Relaxed point defects in CaHfB2O6 (R-3)

Each is one defect in a periodic cell, named by the atoms that it adds and removes. Nearby atoms may have rearranged, and its site needn't be the most stable one. Unless it was free, the lattice is the bulk crystal's, which may come from another functional.

Si in place of one B atom (B15Ca8Hf8O48Si, charge +1), loosely relaxed in r2SCAN:
80
Lattice="-4.9243 -8.5291 0 -9.8485 0 0 -4.9243 -2.843 -10.7033" pbc="T T T"
B -9.849 -5.685 -9.358
O -11.488 -8.837 -9.252
O -9.28 -6.936 -9.343
O -11.217 -5.552 -9.344
O -6.298 -5.527 -9.253
O -9.051 -4.566 -9.343
O -11.76 -2.69 -9.251
B -17.255 -9.965 -9.199
B -12.288 -9.958 -9.201
O -13.66 -9.818 -9.231
O -16.449 -8.847 -9.228
O -14.212 -6.919 -9.231
B -14.776 -5.661 -9.201
O -8.786 -9.85 -9.138
O -13.984 -4.525 -9.14
O -6.777 -2.684 -9.141
Hf -9.856 -8.41 -8.07
Hf -12.202 -4.315 -8.069
Hf -7.486 -4.33 -8.069
Hf -14.773 -8.529 -8.038
Si -4.927 -2.844 -6.864
O -15.262 -10.117 -6.788
O -10.528 -9.966 -6.774
O -8.24 -8.258 -6.789
O -13.151 -8.159 -6.79
O -15.902 -7.308 -6.79
O -10.958 -7.185 -6.846
B -7.42 -7.152 -6.812
B -12.332 -7.054 -6.811
O -7.993 -5.897 -6.847
O -12.88 -5.791 -6.789
O -5.801 -4.136 -6.776
O -10.593 -3.973 -6.845
O -13.218 -2.96 -6.774
O -8.424 -3.007 -6.787
B -9.791 -2.85 -6.81
Ca -17.125 -9.897 -5.296
Ca -12.418 -9.881 -5.291
Ca -14.779 -5.808 -5.294
Ca -9.846 -5.683 -5.308
O -3.846 -4.115 -3.959
O -6.565 -3.138 -3.958
O -4.363 -1.273 -3.956
B -14.774 -8.527 -3.859
B -9.838 -8.538 -3.915
O -11.206 -8.371 -3.906
O -6.281 -8.325 -3.887
O -13.919 -7.455 -3.886
O -9.02 -7.428 -3.901
O -11.773 -5.533 -3.902
O -6.846 -5.517 -3.906
B -12.325 -4.269 -3.916
B -7.383 -4.247 -3.916
O -8.754 -4.091 -3.902
O -11.496 -3.168 -3.906
O -9.349 -1.275 -3.885
Hf -12.294 -7.107 -2.657
Hf -7.394 -7.091 -2.659
Hf -9.858 -2.857 -2.659
Hf -4.925 -2.844 -2.703
B -4.921 -5.681 -1.457
O -5.471 -4.418 -1.475
O -3.285 -2.531 -1.474
O -6.015 -1.582 -1.474
B -7.383 -1.427 -1.457
B -2.469 -1.423 -1.458
O -12.851 -8.689 -1.435
O -7.933 -8.683 -1.435
O -10.672 -6.784 -1.427
O -5.744 -6.786 -1.435
O -13.401 -5.847 -1.433
O -8.486 -5.848 -1.428
B -9.849 -5.686 -1.442
O -10.388 -4.423 -1.428
O -8.212 -2.528 -1.434
O -10.948 -1.584 -1.435
Ca -7.403 -4.294 -0.051
Ca -14.772 -8.531 -0.018
Ca -9.868 -8.499 -0.046
Ca -12.274 -4.264 -0.048

Si in place of one B atom (B15Ca8Hf8O48Si, charge -1), loosely relaxed in r2SCAN:
80
Lattice="-4.9243 -8.5291 0 -9.8485 0 0 -4.9243 -2.843 -10.7033" pbc="T T T"
B -12.347 -9.997 -9.273
B -17.26 -9.895 -9.273
O -13.722 -9.88 -9.273
O -8.786 -9.78 -9.271
O -11.554 -8.871 -9.276
O -16.468 -8.766 -9.271
O -9.417 -6.991 -9.265
O -14.132 -6.944 -9.273
B -14.713 -5.693 -9.274
O -6.235 -5.565 -9.279
O -11.191 -5.401 -9.268
O -8.928 -4.66 -9.268
O -13.926 -4.561 -9.273
O -6.833 -2.714 -9.27
O -11.76 -2.617 -9.279
B -9.846 -5.685 -9.23
Hf -14.772 -8.528 -8.109
Hf -9.922 -8.593 -8.01
Hf -7.29 -4.293 -8.006
Hf -12.333 -4.17 -8.011
O -10.986 -7.206 -6.866
O -7.961 -5.909 -6.867
O -10.595 -3.942 -6.869
O -15.203 -10.107 -6.815
O -10.591 -10.041 -6.759
O -8.278 -8.271 -6.772
O -13.193 -8.112 -6.814
O -15.924 -7.372 -6.814
B -7.443 -7.178 -6.836
B -12.343 -7.023 -6.837
O -12.875 -5.754 -6.773
O -5.699 -4.153 -6.762
O -8.395 -3.03 -6.772
O -13.249 -2.858 -6.763
B -9.759 -2.858 -6.837
Si -4.924 -2.843 -6.047
Ca -9.845 -5.687 -5.427
Ca -17.034 -9.89 -5.302
Ca -12.461 -9.803 -5.305
Ca -14.825 -5.89 -5.304
O -11.127 -8.399 -3.871
O -6.257 -8.209 -3.889
O -13.828 -7.533 -3.888
O -9.019 -7.264 -3.885
O -11.626 -5.613 -3.889
O -6.857 -5.433 -3.873
O -8.895 -4.177 -3.887
O -11.564 -3.219 -3.872
O -9.458 -1.314 -3.889
B -14.772 -8.528 -3.842
B -9.747 -8.434 -3.846
B -12.279 -4.4 -3.848
O -3.79 -4.413 -3.764
B -7.518 -4.221 -3.848
O -6.846 -3.04 -3.767
O -4.139 -1.079 -3.764
Hf -4.921 -2.85 -3.035
Hf -12.225 -7.129 -2.618
Hf -7.404 -7.016 -2.621
Hf -9.917 -2.904 -2.622
O -5.379 -4.391 -1.551
O -3.357 -2.46 -1.554
O -6.038 -1.678 -1.557
O -12.835 -8.735 -1.465
O -5.711 -6.75 -1.462
B -4.863 -5.653 -1.497
O -10.996 -1.572 -1.462
B -7.387 -1.491 -1.501
B -2.521 -1.384 -1.499
O -7.92 -8.612 -1.416
O -10.594 -6.846 -1.381
O -13.347 -5.891 -1.412
O -8.469 -5.753 -1.379
B -9.847 -5.685 -1.37
O -10.477 -4.457 -1.38
O -8.278 -2.552 -1.417
Ca -14.771 -8.53 -0.028
Ca -7.215 -4.198 -0.024
Ca -2.602 -4.148 -0.027
Ca -4.957 -0.181 -0.027

Si in place of one B atom (B15Ca8Hf8O48Si, atomic moments summing to 0.6 μB), loosely relaxed in r2SCAN:
80
Lattice="-4.9243 -8.5291 0 -9.8485 0 0 -4.9243 -2.843 -10.7033" pbc="T T T"
Ca -12.245 -7.076 -10.698
Ca -7.443 -7.065 -10.698
Ca -9.859 -2.914 -10.697
Ca -4.922 -2.843 -10.698
B -12.332 -9.982 -9.255
B -17.254 -9.915 -9.254
O -8.776 -9.775 -9.262
O -11.531 -8.861 -9.279
O -9.366 -6.972 -9.283
B -14.734 -5.688 -9.255
B -9.848 -5.684 -9.261
O -6.256 -5.551 -9.281
O -11.203 -5.458 -9.283
O -13.928 -4.57 -9.262
O -8.974 -4.623 -9.284
O -6.84 -2.709 -9.262
O -11.764 -2.642 -9.279
O -13.705 -9.843 -9.249
O -16.444 -8.798 -9.247
O -14.172 -6.948 -9.248
Hf -14.771 -8.531 -8.056
Hf -9.901 -8.532 -8.037
Hf -7.357 -4.303 -8.037
Hf -12.289 -4.219 -8.035
O -10.971 -7.194 -6.856
O -7.977 -5.902 -6.859
O -10.593 -3.959 -6.858
O -15.21 -10.117 -6.79
O -10.607 -10.02 -6.81
O -8.277 -8.267 -6.775
O -13.178 -8.115 -6.789
O -15.928 -7.358 -6.79
B -7.447 -7.168 -6.824
B -12.333 -7.024 -6.821
O -12.871 -5.756 -6.774
O -5.712 -4.177 -6.811
O -8.398 -3.033 -6.774
O -13.221 -2.859 -6.808
B -9.765 -2.866 -6.822
Si -4.924 -2.842 -6.3
Ca -9.847 -5.687 -5.382
Ca -17.057 -9.883 -5.313
Ca -12.454 -9.829 -5.313
Ca -14.808 -5.873 -5.313
B -9.797 -8.512 -3.883
O -11.169 -8.391 -3.883
O -6.268 -8.261 -3.875
O -13.868 -7.495 -3.875
O -9.012 -7.378 -3.896
O -11.73 -5.563 -3.896
O -6.848 -5.478 -3.882
B -12.321 -4.317 -3.883
B -7.429 -4.228 -3.882
O -3.845 -4.217 -3.873
O -8.802 -4.114 -3.896
O -11.532 -3.187 -3.882
O -6.652 -3.091 -3.871
O -9.406 -1.296 -3.875
O -4.277 -1.224 -3.872
B -14.771 -8.527 -3.833
Hf -4.923 -2.844 -2.741
Hf -12.248 -7.119 -2.639
Hf -7.406 -7.048 -2.637
Hf -9.891 -2.888 -2.638
B -4.89 -5.683 -1.462
O -5.424 -4.414 -1.466
O -3.313 -2.493 -1.466
O -6.032 -1.626 -1.465
B -7.398 -1.452 -1.462
B -2.483 -1.395 -1.462
O -12.849 -8.709 -1.448
O -7.935 -8.65 -1.437
O -10.621 -6.823 -1.402
O -5.724 -6.778 -1.448
O -13.371 -5.863 -1.436
O -8.473 -5.786 -1.4
B -9.846 -5.685 -1.399
O -10.444 -4.444 -1.401
O -8.24 -2.544 -1.437
O -10.965 -1.57 -1.447

Si in place of one B atom (B15Ca8Hf8O48Si, charge +1), loosely relaxed in HSE06:
80
Lattice="-4.9243 -8.5291 0 -9.8485 0 0 -4.9243 -2.843 -10.7033" pbc="T T T"
B -9.849 -5.686 -9.352
O -9.283 -6.934 -9.341
O -11.212 -5.551 -9.342
O -6.294 -5.522 -9.251
O -9.051 -4.572 -9.341
B -17.256 -9.965 -9.196
B -12.288 -9.959 -9.197
O -13.655 -9.815 -9.229
O -16.448 -8.853 -9.225
O -11.485 -8.845 -9.249
O -14.218 -6.917 -9.228
B -14.776 -5.661 -9.198
O -11.767 -2.689 -9.248
O -8.783 -9.844 -9.14
O -13.983 -4.531 -9.14
O -6.783 -2.683 -9.141
Hf -9.858 -8.412 -8.07
Hf -12.206 -4.316 -8.071
Hf -7.483 -4.331 -8.072
Hf -14.772 -8.528 -8.038
O -7.989 -5.897 -6.851
Si -4.925 -2.843 -6.87
O -15.26 -10.12 -6.791
O -10.524 -9.969 -6.775
O -8.241 -8.251 -6.794
O -13.15 -8.155 -6.792
O -15.907 -7.31 -6.792
O -10.961 -7.19 -6.849
B -7.42 -7.15 -6.817
B -12.33 -7.056 -6.817
O -12.873 -5.795 -6.793
O -5.801 -4.129 -6.776
O -10.594 -3.969 -6.85
O -13.221 -2.96 -6.775
O -8.43 -3.012 -6.792
B -9.793 -2.85 -6.816
Ca -17.119 -9.89 -5.297
Ca -12.424 -9.877 -5.295
Ca -14.778 -5.817 -5.298
Ca -9.848 -5.686 -5.312
O -3.843 -4.113 -3.956
O -6.564 -3.144 -3.956
O -4.365 -1.271 -3.954
B -9.837 -8.538 -3.91
O -11.201 -8.37 -3.899
O -6.278 -8.321 -3.876
O -13.919 -7.459 -3.874
O -9.018 -7.433 -3.896
O -11.777 -5.532 -3.896
O -6.85 -5.515 -3.901
B -12.325 -4.27 -3.911
B -7.384 -4.248 -3.912
O -8.75 -4.089 -3.898
O -11.497 -3.173 -3.899
O -9.352 -1.273 -3.875
B -14.774 -8.527 -3.847
Hf -12.291 -7.107 -2.659
Hf -7.397 -7.092 -2.659
Hf -9.859 -2.858 -2.658
Hf -4.923 -2.841 -2.706
B -4.923 -5.681 -1.464
O -5.469 -4.42 -1.482
O -3.286 -2.526 -1.48
O -6.018 -1.583 -1.479
B -7.382 -1.425 -1.463
B -2.468 -1.423 -1.464
O -12.847 -8.69 -1.439
O -7.93 -8.686 -1.441
O -10.67 -6.781 -1.433
O -5.747 -6.781 -1.44
O -13.407 -5.847 -1.439
O -8.488 -5.849 -1.434
B -9.848 -5.685 -1.446
O -10.386 -4.426 -1.434
O -8.209 -2.523 -1.441
O -10.952 -1.586 -1.439
Ca -14.773 -8.53 -0.012
Ca -9.867 -8.498 -0.041
Ca -12.272 -4.264 -0.043
Ca -7.405 -4.295 -0.042

Si in place of one B atom (B15Ca8Hf8O48Si, atomic moments summing to 0.6 μB), loosely relaxed in HSE06:
80
Lattice="-4.9243 -8.5291 0 -9.8485 0 0 -4.9243 -2.843 -10.7033" pbc="T T T"
Ca -14.77 -2.843 -10.701
O -8.772 -9.774 -9.257
O -11.527 -8.864 -9.276
O -9.366 -6.967 -9.285
B -9.848 -5.683 -9.263
O -11.2 -5.461 -9.286
O -6.256 -5.546 -9.278
O -13.931 -4.574 -9.258
O -8.978 -4.624 -9.287
O -6.844 -2.706 -9.257
O -11.768 -2.644 -9.277
B -12.33 -9.98 -9.248
B -17.253 -9.918 -9.247
O -13.698 -9.838 -9.243
O -16.443 -8.805 -9.242
O -14.18 -6.945 -9.243
B -14.738 -5.686 -9.248
Hf -14.772 -8.53 -8.055
Hf -9.897 -8.528 -8.038
Hf -7.361 -4.304 -8.038
Hf -12.287 -4.223 -8.036
O -10.974 -7.201 -6.856
O -7.969 -5.902 -6.857
O -10.596 -3.954 -6.857
O -15.212 -10.116 -6.789
O -10.597 -10.014 -6.803
O -8.272 -8.259 -6.779
O -13.177 -8.117 -6.788
O -15.926 -7.355 -6.788
B -7.441 -7.165 -6.826
B -12.332 -7.031 -6.825
O -12.864 -5.764 -6.778
O -5.722 -4.174 -6.804
O -8.407 -3.034 -6.779
O -13.221 -2.871 -6.802
B -9.77 -2.863 -6.826
Si -4.924 -2.844 -6.309
Ca -9.847 -5.686 -5.377
Ca -17.062 -9.887 -5.308
Ca -12.45 -9.831 -5.307
Ca -14.806 -5.866 -5.308
B -9.801 -8.509 -3.875
O -11.17 -8.384 -3.879
O -6.266 -8.265 -3.877
O -13.874 -7.495 -3.877
O -9.014 -7.381 -3.892
O -11.733 -5.558 -3.892
O -6.854 -5.482 -3.88
B -12.317 -4.313 -3.876
B -7.429 -4.233 -3.875
O -3.838 -4.206 -3.867
O -8.799 -4.115 -3.892
O -11.527 -3.188 -3.879
O -6.649 -3.102 -3.865
O -9.405 -1.293 -3.877
O -4.29 -1.221 -3.866
B -14.772 -8.527 -3.834
Hf -4.923 -2.844 -2.739
Hf -12.255 -7.118 -2.642
Hf -7.403 -7.055 -2.641
Hf -9.887 -2.882 -2.642
O -12.843 -8.709 -1.452
O -5.727 -6.773 -1.453
B -4.892 -5.682 -1.468
O -5.421 -4.415 -1.468
O -3.312 -2.491 -1.468
O -10.968 -1.575 -1.451
O -6.034 -1.628 -1.467
B -7.396 -1.451 -1.468
B -2.482 -1.398 -1.468
O -7.928 -8.655 -1.441
O -10.625 -6.817 -1.409
O -13.378 -5.864 -1.44
O -8.476 -5.794 -1.408
B -9.846 -5.685 -1.41
O -10.436 -4.443 -1.408
O -8.237 -2.539 -1.441
Ca -7.329 -4.238 0
Ca -2.51 -4.228 -0.001
Ca -4.933 -0.06 -0.001

Si in place of one B atom (B15Ca8Hf8O48Si, charge -1), loosely relaxed in HSE06:
80
Lattice="-4.9243 -8.5291 0 -9.8485 0 0 -4.9243 -2.843 -10.7033" pbc="T T T"
B -12.344 -9.995 -9.264
B -17.26 -9.898 -9.263
O -13.714 -9.871 -9.265
O -8.781 -9.78 -9.265
O -11.55 -8.874 -9.271
O -16.465 -8.775 -9.263
O -9.42 -6.989 -9.262
O -14.143 -6.942 -9.265
B -14.717 -5.691 -9.264
O -6.235 -5.56 -9.273
O -11.188 -5.401 -9.265
O -8.929 -4.664 -9.265
O -13.929 -4.565 -9.267
O -6.835 -2.711 -9.265
O -11.766 -2.619 -9.273
B -9.846 -5.685 -9.225
Hf -14.772 -8.529 -8.105
Hf -9.919 -8.592 -8.008
Hf -7.293 -4.291 -8.006
Hf -12.332 -4.173 -8.008
O -10.988 -7.211 -6.867
O -7.955 -5.909 -6.867
O -10.598 -3.939 -6.87
O -15.202 -10.108 -6.818
O -10.581 -10.035 -6.751
O -8.276 -8.262 -6.777
O -13.192 -8.111 -6.816
O -15.925 -7.371 -6.816
B -7.44 -7.175 -6.842
B -12.342 -7.027 -6.842
O -12.867 -5.76 -6.778
O -5.711 -4.148 -6.754
O -8.403 -3.033 -6.778
O -13.247 -2.872 -6.753
B -9.763 -2.857 -6.843
Si -4.923 -2.844 -6.034
Ca -9.847 -5.687 -5.425
Ca -17.037 -9.895 -5.308
Ca -12.454 -9.804 -5.309
Ca -14.826 -5.884 -5.308
O -11.127 -8.394 -3.871
O -6.254 -8.208 -3.888
O -13.83 -7.536 -3.888
O -9.02 -7.271 -3.886
O -11.632 -5.608 -3.889
O -6.863 -5.437 -3.871
O -8.889 -4.175 -3.887
O -11.56 -3.222 -3.87
O -9.46 -1.311 -3.888
B -14.772 -8.528 -3.84
B -9.751 -8.434 -3.844
B -12.278 -4.396 -3.845
O -3.786 -4.401 -3.768
B -7.516 -4.225 -3.845
O -6.839 -3.05 -3.77
O -4.15 -1.081 -3.768
Hf -4.922 -2.848 -3.027
Hf -12.228 -7.129 -2.624
Hf -7.403 -7.021 -2.624
Hf -9.914 -2.901 -2.626
O -5.376 -4.394 -1.553
O -3.355 -2.458 -1.555
O -6.041 -1.678 -1.556
O -12.828 -8.734 -1.469
O -5.714 -6.745 -1.467
B -4.865 -5.654 -1.505
O -10.998 -1.578 -1.466
B -7.387 -1.488 -1.508
B -2.519 -1.387 -1.507
O -7.915 -8.618 -1.422
O -10.596 -6.84 -1.388
O -13.354 -5.892 -1.419
O -8.473 -5.758 -1.387
B -9.847 -5.685 -1.381
O -10.471 -4.458 -1.388
O -8.276 -2.545 -1.423
Ca -14.771 -8.529 -0.026
Ca -7.22 -4.198 -0.027
Ca -2.599 -4.152 -0.027
Ca -4.953 -0.176 -0.028

F in place of one O atom (B16Ca8FHf8O47, charge +1), loosely relaxed in r2SCAN:
80
Lattice="-4.9243 -8.5291 0 -9.8485 0 0 -4.9243 -2.843 -10.7033" pbc="T T T"
O -14.235 -6.947 -9.284
B -14.834 -5.717 -9.303
O -6.342 -5.567 -9.276
O -14.031 -4.581 -9.331
B -17.241 -9.96 -9.225
B -12.321 -9.956 -9.223
O -13.691 -9.803 -9.216
O -8.76 -9.806 -9.242
O -16.42 -8.857 -9.235
O -11.502 -8.849 -9.236
O -9.326 -6.941 -9.244
B -9.868 -5.678 -9.208
O -11.242 -5.516 -9.204
O -9.065 -4.561 -9.183
O -11.763 -2.701 -9.221
O -6.848 -2.693 -9.237
Hf -12.481 -4.29 -8.141
Hf -14.778 -8.492 -8.038
Hf -9.852 -8.534 -8.017
Hf -7.364 -4.285 -8.031
O -15.363 -10.112 -6.794
O -10.376 -10.115 -6.776
O -13.148 -8.186 -6.796
O -8.219 -8.196 -6.787
O -15.875 -7.252 -6.809
O -10.943 -7.264 -6.778
B -12.307 -7.094 -6.802
B -7.395 -7.093 -6.801
O -12.835 -5.814 -6.812
O -7.943 -5.826 -6.78
O -5.714 -3.962 -6.823
F -10.629 -3.923 -6.776
O -13.375 -3.004 -6.802
O -8.477 -3 -6.774
B -4.904 -2.846 -6.799
B -9.776 -2.732 -6.792
Ca -12.276 -9.925 -5.313
Ca -7.432 -9.916 -5.313
Ca -9.81 -5.786 -5.267
Ca -4.927 -5.696 -5.321
O -11.481 -3.172 -3.957
B -9.854 -8.553 -3.866
B -14.773 -8.541 -3.896
O -11.216 -8.375 -3.884
O -6.293 -8.377 -3.894
O -9.02 -7.457 -3.876
O -13.952 -7.434 -3.898
O -11.758 -5.544 -3.909
O -6.852 -5.543 -3.9
B -12.306 -4.277 -3.908
B -7.395 -4.275 -3.899
O -8.765 -4.121 -3.921
O -3.826 -4.12 -3.893
O -6.569 -3.172 -3.905
O -9.302 -1.276 -3.923
O -4.391 -1.286 -3.889
Hf -12.318 -7.118 -2.666
Hf -7.386 -7.115 -2.661
Hf -9.853 -2.853 -2.69
Hf -4.931 -2.86 -2.669
B -4.929 -5.689 -1.451
O -10.412 -4.426 -1.453
O -8.211 -2.547 -1.456
O -10.942 -1.589 -1.457
B -7.393 -1.437 -1.454
B -2.462 -1.434 -1.451
O -12.865 -8.7 -1.44
O -7.93 -8.695 -1.427
O -10.68 -6.797 -1.432
O -5.761 -6.785 -1.439
O -13.414 -5.864 -1.44
O -8.491 -5.848 -1.439
B -9.861 -5.688 -1.449
O -5.467 -4.425 -1.432
O -3.285 -2.539 -1.44
O -6.024 -1.595 -1.431
Ca -4.961 -8.489 -0.049
Ca -7.37 -4.286 -0.026
Ca -2.5 -4.301 -0.022
Ca -4.926 -0.003 -0.002

F in place of one O atom (B16Ca8FHf8O47, charge -1), loosely relaxed in r2SCAN:
80
Lattice="-4.9243 -8.5291 0 -9.8485 0 0 -4.9243 -2.843 -10.7033" pbc="T T T"
Ca -12.266 -7.051 -10.659
Ca -7.371 -7.046 -10.669
Ca -14.661 -2.879 -10.627
Ca -9.917 -2.894 -10.6
O -11.999 -2.649 -9.489
O -8.839 -4.682 -9.433
B -17.337 -9.892 -9.318
O -13.693 -9.797 -9.272
O -16.455 -8.827 -9.27
O -14.193 -6.978 -9.291
B -9.763 -5.687 -9.289
O -11.112 -5.432 -9.255
O -13.83 -4.602 -9.262
B -12.321 -9.926 -9.245
O -8.847 -9.678 -9.248
O -11.538 -8.794 -9.219
O -9.306 -6.981 -9.244
B -14.667 -5.677 -9.235
O -6.195 -5.508 -9.238
O -6.809 -2.644 -9.238
Hf -7.35 -4.263 -8.061
Hf -14.792 -8.512 -8.047
Hf -9.908 -8.489 -7.97
Hf -12.119 -4.139 -7.965
B -9.991 -2.862 -7.357
O -8.666 -3.128 -6.967
O -15.362 -10.123 -6.903
O -12.995 -5.863 -6.948
O -13.414 -2.909 -6.859
O -10.453 -10.08 -6.764
O -13.151 -8.232 -6.788
O -15.891 -7.288 -6.786
O -10.998 -7.184 -6.796
B -12.381 -7.071 -6.846
B -7.407 -7.11 -6.788
O -7.929 -5.835 -6.809
O -5.749 -3.911 -6.781
B -4.931 -2.796 -6.812
O -8.254 -8.194 -6.73
F -11.272 -4.277 -6.064
Ca -14.762 -5.688 -5.39
Ca -7.51 -1.502 -5.397
Ca -9.792 -5.747 -5.283
Ca -12.239 -1.454 -5.349
B -9.845 -8.567 -3.887
B -14.77 -8.516 -3.868
O -11.214 -8.412 -3.918
O -6.29 -8.359 -3.878
O -13.942 -7.416 -3.886
O -6.861 -5.547 -3.89
B -12.293 -4.274 -3.853
B -7.388 -4.275 -3.878
O -8.755 -4.092 -3.888
O -3.82 -4.146 -3.925
O -6.558 -3.175 -3.907
O -9.322 -1.264 -3.879
O -4.352 -1.292 -3.916
O -9.029 -7.453 -3.843
O -11.72 -5.526 -3.804
O -11.527 -3.132 -3.769
Hf -12.275 -7.126 -2.663
Hf -4.896 -2.863 -2.691
Hf -7.381 -7.123 -2.617
Hf -9.86 -2.847 -2.63
O -12.852 -8.726 -1.503
O -3.265 -2.539 -1.473
O -6 -1.607 -1.462
B -7.367 -1.45 -1.479
O -7.948 -8.696 -1.412
O -10.637 -6.815 -1.419
O -5.721 -6.816 -1.414
O -13.376 -5.873 -1.411
O -8.456 -5.826 -1.419
B -9.83 -5.697 -1.416
B -4.895 -5.713 -1.429
O -10.386 -4.435 -1.41
O -5.439 -4.443 -1.448
O -8.183 -2.558 -1.447
O -10.935 -1.57 -1.394
B -2.459 -1.421 -1.43

F in place of one O atom (B16Ca8FHf8O47, atomic moments summing to 0.6 μB), loosely relaxed in r2SCAN:
80
Lattice="-4.9243 -8.5291 0 -9.8485 0 0 -4.9243 -2.843 -10.7033" pbc="T T T"
Ca -12.269 -7.083 -10.697
Ca -14.736 -2.853 -10.68
Ca -9.877 -2.866 -10.665
O -11.891 -2.664 -9.376
B -17.301 -9.913 -9.285
O -16.448 -8.828 -9.266
O -14.201 -6.953 -9.297
B -14.721 -5.678 -9.251
B -9.798 -5.686 -9.256
O -6.24 -5.515 -9.264
O -8.926 -4.629 -9.332
B -12.328 -9.934 -9.233
O -13.701 -9.798 -9.241
O -8.816 -9.734 -9.249
O -11.532 -8.811 -9.227
O -9.308 -6.968 -9.248
O -11.157 -5.463 -9.226
O -13.894 -4.582 -9.236
O -6.831 -2.659 -9.236
Hf -14.796 -8.479 -8.061
Hf -9.894 -8.51 -7.991
Hf -7.346 -4.27 -8.047
Hf -12.266 -4.206 -8.025
B -9.822 -2.727 -7.209
O -15.381 -10.106 -6.867
O -12.965 -5.858 -6.906
O -8.554 -3.054 -6.862
O -10.418 -10.098 -6.771
O -13.168 -8.23 -6.792
O -15.895 -7.266 -6.803
O -10.997 -7.229 -6.792
B -12.372 -7.093 -6.833
B -7.414 -7.098 -6.797
O -7.944 -5.827 -6.805
O -5.736 -3.936 -6.79
O -13.398 -2.96 -6.816
B -4.921 -2.822 -6.799
O -8.25 -8.189 -6.748
F -10.992 -4.216 -6.363
Ca -14.776 -5.695 -5.353
Ca -9.797 -5.78 -5.269
Ca -7.431 -1.45 -5.348
Ca -12.285 -1.424 -5.33
B -9.845 -8.568 -3.874
B -14.77 -8.529 -3.879
O -11.211 -8.401 -3.904
O -6.29 -8.365 -3.882
O -13.944 -7.428 -3.894
O -11.748 -5.538 -3.88
O -6.857 -5.548 -3.892
B -12.309 -4.278 -3.88
B -7.395 -4.279 -3.88
O -8.761 -4.114 -3.888
O -3.833 -4.14 -3.908
O -6.569 -3.176 -3.898
O -9.315 -1.272 -3.895
O -4.368 -1.298 -3.905
O -9.02 -7.465 -3.844
O -11.517 -3.153 -3.848
Hf -12.292 -7.117 -2.668
Hf -9.862 -2.856 -2.662
Hf -4.915 -2.868 -2.679
Hf -7.378 -7.116 -2.628
O -12.856 -8.708 -1.472
O -3.278 -2.537 -1.456
B -7.385 -1.441 -1.462
O -7.94 -8.695 -1.415
O -10.65 -6.81 -1.437
O -5.727 -6.81 -1.416
O -13.384 -5.864 -1.426
O -8.467 -5.836 -1.419
B -9.84 -5.694 -1.434
B -4.902 -5.707 -1.435
O -10.399 -4.434 -1.433
O -5.45 -4.442 -1.438
O -8.209 -2.544 -1.437
O -10.94 -1.58 -1.422
O -6.017 -1.607 -1.446
B -2.462 -1.427 -1.438
Ca -2.465 -4.242 -0.001

F in place of one O atom (B16Ca8FHf8O47, charge +1), loosely relaxed in HSE06:
80
Lattice="-4.9243 -8.5291 0 -9.8485 0 0 -4.9243 -2.843 -10.7033" pbc="T T T"
O -14.244 -6.943 -9.284
B -14.836 -5.713 -9.299
O -6.341 -5.563 -9.276
O -14.032 -4.582 -9.332
B -17.24 -9.959 -9.219
B -12.322 -9.955 -9.216
O -13.687 -9.8 -9.212
O -8.755 -9.805 -9.24
O -16.419 -8.861 -9.233
O -11.501 -8.854 -9.234
O -9.333 -6.938 -9.241
B -9.87 -5.677 -9.203
O -11.24 -5.512 -9.203
O -9.066 -4.565 -9.182
O -11.77 -2.699 -9.218
O -6.856 -2.691 -9.234
Hf -12.485 -4.292 -8.144
Hf -14.777 -8.492 -8.039
Hf -9.853 -8.533 -8.017
Hf -7.367 -4.286 -8.032
O -15.349 -10.114 -6.793
O -10.371 -10.117 -6.78
O -13.147 -8.181 -6.801
O -8.218 -8.194 -6.788
O -15.878 -7.253 -6.811
O -10.945 -7.267 -6.78
B -12.305 -7.093 -6.81
B -7.395 -7.095 -6.806
O -12.829 -5.815 -6.817
O -7.939 -5.83 -6.781
O -5.718 -3.96 -6.826
F -10.625 -3.912 -6.775
O -13.383 -3.011 -6.809
O -8.471 -2.997 -6.773
B -4.907 -2.848 -6.808
B -9.768 -2.732 -6.794
Ca -12.267 -9.92 -5.306
Ca -7.434 -9.918 -5.312
Ca -9.805 -5.801 -5.254
Ca -4.928 -5.697 -5.32
O -11.481 -3.178 -3.953
B -9.854 -8.552 -3.863
B -14.774 -8.539 -3.889
O -11.212 -8.371 -3.883
O -6.29 -8.374 -3.89
O -9.021 -7.46 -3.877
O -13.953 -7.437 -3.893
O -11.765 -5.543 -3.904
O -6.855 -5.542 -3.895
B -12.307 -4.277 -3.901
B -7.394 -4.276 -3.892
O -8.759 -4.121 -3.917
O -3.823 -4.116 -3.888
O -6.569 -3.177 -3.901
O -9.307 -1.273 -3.918
O -4.396 -1.283 -3.888
Hf -12.319 -7.116 -2.663
Hf -7.384 -7.116 -2.66
Hf -9.853 -2.853 -2.69
Hf -4.931 -2.86 -2.666
B -9.859 -5.69 -1.457
B -4.929 -5.691 -1.452
O -10.405 -4.428 -1.459
O -8.211 -2.542 -1.462
O -10.947 -1.591 -1.462
B -7.393 -1.437 -1.462
B -2.463 -1.432 -1.457
O -12.861 -8.703 -1.446
O -7.925 -8.695 -1.431
O -10.679 -6.793 -1.437
O -5.759 -6.783 -1.437
O -13.418 -5.866 -1.439
O -8.494 -5.853 -1.444
O -5.463 -4.429 -1.431
O -3.286 -2.532 -1.443
O -6.028 -1.597 -1.437
Ca -4.964 -8.486 -0.054
Ca -7.371 -4.291 -0.031
Ca -2.502 -4.3 -0.026
Ca -4.926 -0.002 -0.001
